Relaxed structures: Fm-3m BaS(100) on I23 Bi12GeO20(100)

5 cells of BaS(100) on 1 of Bi12GeO20(100), with [031] along [001]; the film is strained by +0.1% and +0.1% in the plane and +0.2% along its normal. The learned potential PET-MAD placed the film on the substrate, for up to three pairs of terminations. DFT then relaxed up to 6 Å on each side of the interface, with the rest of the substrate held and the rest of the film rigid, and the same atoms of each slab alone.

The interface (30 Ba, 48 Bi, 4 Ge, 80 O and 30 S atoms), relaxed in r2SCAN+rVV10:
192
Lattice="10.1127 0 0 0 10.1127 0 0 0 51.2" pbc="T T F"
O 3.458 5.045 6.83
O 6.66 5.066 6.832
Bi 6.849 0.262 7.331
Bi 5 3.392 7.286
Bi 5.116 6.715 7.286
Bi 3.261 9.844 7.334
O 2.202 8.006 7.65
O 7.903 2.098 7.655
O 0.222 3.726 7.787
O 9.889 6.387 7.786
O 5.136 1.267 7.977
O 4.972 8.838 7.983
Bi 1.959 4.95 8.332
Bi 8.158 5.164 8.338
O 3.146 3.088 8.534
O 6.968 7.024 8.538
Bi 9.818 1.906 8.598
Bi 0.289 8.207 8.599
O 2.481 0.173 9.2
O 7.629 9.938 9.199
O 5.867 3.922 9.298
O 4.243 6.187 9.296
Bi 3.268 1.909 10.332
Bi 6.843 8.205 10.332
O 8.792 2.553 10.373
Ge 5.055 5.056 10.395
O 1.318 7.559 10.37
Bi 6.854 1.759 10.636
O 1.328 2.568 10.618
O 8.782 7.541 10.622
Bi 3.256 8.353 10.635
O 3.977 4.139 11.425
O 6.13 5.974 11.428
O 7.649 0.158 11.859
O 2.467 9.956 11.857
Bi 8.288 4.904 12.242
Bi 1.825 5.208 12.242
Bi 0.152 1.771 12.297
Bi 9.961 8.342 12.297
O 7.036 3.077 12.451
O 3.077 7.036 12.451
O 4.934 1.349 12.971
O 9.99 3.708 13.028
O 0.123 6.405 13.028
O 5.179 8.764 12.971
O 1.98 1.98 13.548
O 8.133 8.133 13.548
Bi 5.208 3.286 13.703
Bi 4.904 6.827 13.703
Bi 3.231 0.152 13.757
Bi 6.881 9.961 13.757
O 2.557 4.934 14.179
O 7.556 5.179 14.179
O 9.09 1.023 14.505
O 1.023 9.09 14.505
O 6.405 2.5 15.405
Bi 1.771 3.231 15.376
Bi 8.342 6.881 15.376
O 3.708 7.613 15.405
Ge 0 0 15.528
O 3.708 2.5 15.65
Bi 8.342 3.231 15.68
Bi 1.771 6.881 15.68
O 6.405 7.613 15.65
O 1.023 1.023 16.551
O 9.09 9.09 16.551
O 7.556 4.934 16.876
O 2.557 5.179 16.876
Bi 6.881 0.152 17.298
Bi 3.231 9.961 17.298
Bi 4.904 3.286 17.353
Bi 5.208 6.827 17.353
O 8.133 1.98 17.507
O 1.98 8.133 17.507
O 0.123 3.708 18.028
O 9.99 6.405 18.028
O 5.179 1.349 18.084
O 4.934 8.764 18.084
O 3.077 3.077 18.605
O 7.036 7.036 18.605
Bi 9.961 1.771 18.759
Bi 1.825 4.904 18.814
Bi 8.288 5.208 18.814
Bi 0.152 8.342 18.759
O 2.5 0.123 19.236
O 7.613 9.99 19.236
O 6.079 4.033 19.561
O 4.033 6.079 19.561
Bi 3.286 1.825 20.432
Bi 6.827 8.288 20.432
O 8.764 2.557 20.462
O 1.349 7.556 20.462
Ge 5.056 5.056 20.584
Bi 6.827 1.825 20.736
O 1.349 2.557 20.707
O 8.764 7.556 20.707
Bi 3.286 8.288 20.736
O 3.984 4.076 21.598
O 6.133 6.037 21.596
O 7.568 0.118 21.958
O 2.545 9.997 21.955
Bi 0.198 1.748 22.369
Bi 8.173 4.936 22.351
Bi 1.942 5.172 22.369
Bi 9.922 8.341 22.375
O 6.996 3.155 22.469
O 3.107 6.96 22.476
O 5.016 1.346 23.12
O 5.103 8.765 23.128
O 9.758 3.583 23.269
O 0.327 6.497 23.259
O 8.06 8.027 23.549
O 2.044 2.081 23.553
Bi 3.301 0.229 23.913
Bi 5.263 3.264 23.949
Bi 4.849 6.845 23.95
Bi 6.818 9.887 23.914
O 2.566 4.993 24.369
O 7.567 5.104 24.361
O 9.233 1.175 24.529
O 0.888 8.929 24.538
O 6.72 2.512 25.388
Bi 8.676 3.152 25.367
Bi 1.451 6.978 25.409
O 3.41 7.602 25.405
Bi 2.044 3.113 25.536
Bi 8.085 6.993 25.526
Ge 0.001 -0.001 25.554
O 3.948 2.373 25.608
O 6.171 7.702 25.62
O 1.325 0.903 26.213
O 8.795 9.203 26.214
Ba 5.836 2.871 27.925
Ba 4.341 7.198 27.914
S 1.149 7.946 28.248
S 9.009 2.118 28.292
S 2.941 4.107 28.282
S 7.226 5.962 28.282
Ba 2.131 0.876 28.559
Ba 0.021 5.022 28.629
Ba 8.028 9.199 28.572
S 5.079 10.092 28.592
S 4.091 7.051 31.55
Ba 9.062 2.014 31.592
S 6.068 3.015 31.552
Ba 3.111 4.046 31.556
S 0.025 5.036 31.634
Ba 7.051 6.017 31.556
Ba 1.101 8.05 31.592
S 1.994 1.001 31.66
S 8.171 9.059 31.666
Ba 5.081 10.089 31.651
Ba 2.048 0.987 34.794
S 9.127 1.999 34.794
Ba 6.093 3.01 34.794
S 3.059 4.021 34.794
Ba 0.026 5.032 34.794
S 7.104 6.044 34.794
Ba 4.071 7.055 34.794
S 1.037 8.066 34.794
Ba 8.116 9.077 34.794
S 5.082 10.089 34.794
S 2.048 0.987 37.995
Ba 9.127 1.999 37.995
S 6.093 3.01 37.995
Ba 3.059 4.021 37.995
S 0.026 5.032 37.995
Ba 7.104 6.044 37.995
S 4.071 7.055 37.995
Ba 1.037 8.066 37.995
S 8.116 9.077 37.995
Ba 5.082 10.089 37.995
Ba 2.052 0.987 41.201
S 9.128 1.999 41.209
Ba 6.097 3.01 41.201
S 3.061 4.022 41.209
Ba 0.03 5.032 41.201
S 7.106 6.044 41.209
Ba 4.075 7.055 41.201
S 1.038 8.067 41.209
Ba 8.12 9.077 41.201
S 5.083 10.089 41.209
S 2.052 0.982 44.335
Ba 9.13 1.991 44.338
S 6.097 3.004 44.335
Ba 3.063 4.013 44.338
S 0.03 5.027 44.335
Ba 7.108 6.036 44.338
S 4.075 7.049 44.335
Ba 1.04 8.059 44.338
S 8.12 9.072 44.335
Ba 5.085 10.081 44.338

The strained slab of Fm-3m BaS(100) alone (30 Ba and 30 S atoms), relaxed in r2SCAN+rVV10:
60
Lattice="10.1127 0 0 0 10.1127 0 0 0 30.24" pbc="T T F"
Ba 5.239 0.607 7.173
S 8.275 1.623 7.181
Ba 1.196 2.633 7.178
S 4.227 3.646 7.18
Ba 7.266 4.657 7.177
S 0.182 5.667 7.18
Ba 3.217 6.675 7.175
S 6.251 7.692 7.18
Ba 9.286 8.703 7.175
S 2.207 9.713 7.18
S 5.237 0.616 10.306
Ba 8.272 1.625 10.314
S 1.191 2.639 10.307
Ba 4.227 3.647 10.313
S 7.26 4.66 10.308
Ba 0.182 5.671 10.314
S 3.214 6.684 10.308
Ba 6.249 7.693 10.313
S 9.283 8.707 10.309
Ba 2.204 9.715 10.314
Ba 5.237 0.614 13.523
S 8.271 1.625 13.523
Ba 1.192 2.637 13.523
S 4.226 3.648 13.523
Ba 7.26 4.659 13.523
S 0.181 5.67 13.523
Ba 3.215 6.682 13.523
S 6.249 7.693 13.523
Ba 9.282 8.704 13.523
S 2.204 9.716 13.523
S 5.237 0.614 16.724
Ba 8.271 1.625 16.724
S 1.192 2.637 16.724
Ba 4.226 3.648 16.724
S 7.26 4.659 16.724
Ba 0.181 5.67 16.724
S 3.215 6.682 16.724
Ba 6.249 7.693 16.724
S 9.282 8.704 16.724
Ba 2.204 9.716 16.724
Ba 5.241 0.614 19.931
S 8.273 1.625 19.938
Ba 1.196 2.637 19.931
S 4.228 3.647 19.938
Ba 7.264 4.659 19.931
S 0.182 5.67 19.938
Ba 3.219 6.682 19.931
S 6.25 7.692 19.938
Ba 9.286 8.704 19.931
S 2.205 9.715 19.938
S 5.242 0.62 23.064
Ba 8.274 1.633 23.067
S 1.196 2.642 23.064
Ba 4.229 3.656 23.067
S 7.264 4.665 23.064
Ba 0.184 5.678 23.067
S 3.219 6.687 23.064
Ba 6.252 7.701 23.067
S 9.287 8.71 23.064
Ba 2.207 9.723 23.067

The interface (30 Ba, 48 Bi, 4 Ge, 80 O and 30 S atoms), relaxed in r2SCAN+rVV10:
192
Lattice="10.1127 0 0 0 10.1127 0 0 0 51.2" pbc="T T F"
O 8.972 1.001 6.584
O 1.145 9.11 6.588
Ge 0.001 0 7.424
Bi 8.149 2.859 7.421
Bi 1.971 7.251 7.416
O 6.221 2.245 7.48
O 3.896 7.87 7.486
Bi 1.538 3.21 7.803
Bi 8.581 6.895 7.803
O 3.36 2.311 7.989
O 6.755 7.786 7.988
O 0.919 1.095 8.495
O 9.195 9.016 8.493
O 2.462 5.104 8.65
O 7.653 5.002 8.651
Bi 6.803 0.087 9.114
Bi 4.951 3.212 9.064
Bi 5.166 6.891 9.068
Bi 3.314 10.018 9.116
O 8.195 2.045 9.399
O 1.918 8.063 9.396
O 0.509 3.506 9.736
O 9.601 6.607 9.738
O 5.13 1.319 9.984
O 4.985 8.787 9.985
Bi 9.955 1.7 10.665
O 3.253 3.267 10.689
Bi 2.003 4.959 10.71
Bi 8.112 5.151 10.712
O 6.859 6.84 10.691
Bi 0.159 8.413 10.664
O 2.491 0.169 11.066
O 7.625 9.943 11.065
O 6.146 4.064 11.475
O 3.967 6.046 11.472
Bi 3.286 1.825 12.314
O 8.764 2.557 12.344
O 1.349 7.556 12.344
Bi 6.827 8.288 12.314
Ge 5.056 5.056 12.466
Bi 6.827 1.825 12.618
O 1.349 2.557 12.589
O 8.764 7.556 12.589
Bi 3.286 8.288 12.618
O 4.033 4.033 13.489
O 6.079 6.079 13.489
O 7.613 0.123 13.815
O 2.5 9.99 13.815
Bi 8.288 4.904 14.237
Bi 1.825 5.208 14.237
Bi 0.152 1.771 14.291
Bi 9.961 8.342 14.291
O 7.036 3.077 14.446
O 3.077 7.036 14.446
O 4.934 1.349 14.966
O 9.99 3.708 15.023
O 0.123 6.405 15.023
O 5.179 8.764 14.966
O 1.98 1.98 15.543
O 8.133 8.133 15.543
Bi 5.208 3.286 15.697
Bi 4.904 6.827 15.697
Bi 3.231 0.152 15.752
Bi 6.881 9.961 15.752
O 2.557 4.934 16.174
O 7.556 5.179 16.174
O 9.09 1.023 16.5
O 1.023 9.09 16.5
O 6.405 2.5 17.4
Bi 1.771 3.231 17.37
Bi 8.342 6.881 17.37
O 3.708 7.613 17.4
Ge 0 0 17.523
O 3.708 2.5 17.645
O 6.405 7.613 17.645
Bi 8.342 3.231 17.675
Bi 1.771 6.881 17.675
O 1.023 1.023 18.546
O 9.09 9.09 18.546
O 7.556 4.934 18.871
O 2.557 5.179 18.871
Bi 6.881 0.152 19.293
Bi 4.904 3.286 19.348
Bi 5.208 6.827 19.348
Bi 3.231 9.961 19.293
O 8.133 1.98 19.502
O 1.98 8.133 19.502
O 0.123 3.708 20.022
O 9.99 6.405 20.022
O 5.179 1.349 20.079
O 4.934 8.764 20.079
O 3.077 3.077 20.599
O 7.036 7.036 20.599
Bi 9.961 1.771 20.754
Bi 1.825 4.904 20.808
Bi 8.288 5.208 20.808
Bi 0.152 8.342 20.754
O 2.447 0.152 21.179
O 7.682 9.967 21.18
O 6.096 4.046 21.632
O 4 5.983 21.611
Bi 3.284 1.708 22.407
O 8.777 2.628 22.408
O 1.355 7.505 22.398
Bi 6.825 8.403 22.423
Ge 5.023 4.999 22.651
Bi 6.844 1.949 22.758
O 1.378 2.492 22.827
Bi 3.301 8.14 22.779
O 8.713 7.596 22.859
O 4.045 3.953 23.694
O 6 6.076 23.665
O 7.665 0.167 23.837
O 2.665 10.016 23.809
Bi 0.105 1.757 24.392
Bi 10.041 8.248 24.399
Bi 8.27 4.793 24.484
Bi 1.851 5.182 24.507
O 6.996 2.995 24.61
O 3.09 7.021 24.621
O 5.814 8.576 24.986
O 0.113 6.349 25.162
O 9.956 3.614 25.302
Bi 5.442 6.712 25.776
Bi 7.092 10.061 25.84
O 1.607 1.461 25.914
Bi 4.672 3.472 26.009
O 8.721 8.771 26.041
Bi 2.97 10.003 25.951
O 4.512 1.347 26.142
O 7.252 5.513 26.161
O 2.718 4.518 26.302
Ba 1.163 2.846 28.086
S 6.096 7.811 28.427
S 8.262 1.622 28.584
Ba 7.478 4.706 28.632
Ba 3.066 6.6 28.604
Ba 9.313 8.68 28.595
S 4.436 3.709 28.739
S 2.211 9.748 28.729
Ba 5.237 0.708 28.86
S 0.206 5.748 28.864
Ba 8.346 1.675 31.797
S 1.231 2.669 31.823
S 7.255 4.705 31.847
S 3.24 6.713 31.786
Ba 6.25 7.706 31.829
S 9.25 8.736 31.838
S 5.252 0.641 31.9
Ba 4.219 3.686 31.891
Ba 0.201 5.677 31.895
Ba 2.169 9.768 31.856
Ba 5.245 0.645 35.043
S 8.279 1.657 35.043
Ba 1.2 2.668 35.043
S 4.234 3.679 35.043
Ba 7.268 4.691 35.043
S 0.189 5.702 35.043
Ba 3.223 6.713 35.043
S 6.257 7.724 35.043
Ba 9.29 8.736 35.043
S 2.212 9.747 35.043
S 5.245 0.645 38.244
Ba 8.279 1.657 38.244
S 1.2 2.668 38.244
Ba 4.234 3.679 38.244
S 7.268 4.691 38.244
Ba 0.189 5.702 38.244
S 3.223 6.713 38.244
Ba 6.257 7.724 38.244
S 9.29 8.736 38.244
Ba 2.212 9.747 38.244
Ba 5.249 0.646 41.45
Ba 1.204 2.668 41.45
Ba 7.272 4.691 41.45
Ba 3.227 6.713 41.45
Ba 9.294 8.736 41.45
S 8.281 1.656 41.458
S 4.236 3.679 41.458
S 0.19 5.701 41.458
S 6.258 7.724 41.458
S 2.213 9.746 41.458
S 5.25 0.651 44.584
Ba 8.282 1.664 44.586
S 1.204 2.674 44.584
Ba 4.237 3.687 44.586
S 7.272 4.696 44.584
Ba 0.192 5.71 44.586
S 3.227 6.719 44.584
Ba 6.26 7.732 44.586
S 9.294 8.741 44.584
Ba 2.215 9.755 44.586
